Relaxed crystal structures

HgAlF5 (Immm), relaxed in r2SCAN:
{"group": "Immm", "cell": {"a": 3.678, "b": 6.603, "c": 7.914}, "sites": [["Hg", "2a", 0, 0, 0], ["Al", "2c", 0.5, 0.5, 0], ["F", "2d", 0.5, 0, 0.5], ["F", "4h", 0, 0.2743, 0.5], ["F", "4i", 0, 0, 0.2751]]}

YAlF6 (Imma), relaxed in r2SCAN:
{"group": "Imma", "cell": {"a": 8.105, "b": 7.057, "c": 10.699}, "sites": [["Al", "4a", 0, 0, 0], ["Y", "4c", 0.25, 0.25, 0.25], ["F", "4e", 0, 0.25, 0.9602], ["F", "4e", 0, 0.25, 0.3239], ["F", "16j", 0.1571, 0.043, 0.116]]}

LuAlF6 (Imma), relaxed in r2SCAN:
{"group": "Imma", "cell": {"a": 7.936, "b": 7.04, "c": 10.57}, "sites": [["Al", "4a", 0, 0, 0], ["Lu", "4c", 0.25, 0.25, 0.25], ["F", "4e", 0, 0.25, 0.9586], ["F", "4e", 0, 0.25, 0.3242], ["F", "16j", 0.1605, 0.0444, 0.1173]]}

InAlF6 (Imma), relaxed in r2SCAN:
{"group": "Imma", "cell": {"a": 7.648, "b": 7.017, "c": 10.338}, "sites": [["Al", "4a", 0, 0, 0], ["In", "4c", 0.25, 0.25, 0.25], ["F", "4e", 0, 0.25, 0.958], ["F", "4e", 0, 0.25, 0.3277], ["F", "16j", 0.1672, 0.0433, 0.1197]]}

TlAlF6 (Imma), relaxed in r2SCAN:
{"group": "Imma", "cell": {"a": 7.896, "b": 7.079, "c": 10.502}, "sites": [["Al", "4a", 0, 0, 0], ["Tl", "4c", 0.25, 0.25, 0.25], ["F", "4e", 0, 0.25, 0.9663], ["F", "4e", 0, 0.25, 0.3335], ["F", "16j", 0.1625, 0.0342, 0.1189]]}

In2Al3F15 (P-6m2), relaxed in r2SCAN:
{"group": "P-6m2", "cell": {"a": 6.923, "c": 8.77}, "sites": [["In", "2g", 0, 0, 0.3303], ["Al", "3j", 0.1664, 0.8336, 0], ["F", "6n", 0.1501, 0.8499, 0.2056], ["F", "3k", 0.8754, 0.1246, 0.5], ["F", "3j", 0.8743, 0.1257, 0], ["F", "3j", 0.4543, 0.5457, 0]]}

Sc2Al3F15 (P-6m2), relaxed in r2SCAN:
{"group": "P-6m2", "cell": {"a": 6.912, "c": 8.636}, "sites": [["Sc", "2g", 0, 0, 0.3329], ["Al", "3j", 0.1661, 0.8339, 0], ["F", "6n", 0.1468, 0.8532, 0.2088], ["F", "3k", 0.8804, 0.1196, 0.5], ["F", "3j", 0.8732, 0.1268, 0], ["F", "3j", 0.4541, 0.5459, 0]]}

InAlF6 (P21/c), relaxed in r2SCAN:
{"group": "P2_1/n", "cell": {"a": 5.149, "b": 5.368, "c": 7.453, "beta": 90.09}, "sites": [["Al", "2a", 0, 0, 0], ["In", "2d", 0, 0, 0.5], ["F", "4e", 0.1039, 0.0213, 0.2313], ["F", "4e", 0.1756, 0.2819, 0.9489], ["F", "4e", 0.2851, 0.8185, 0.9481]]}
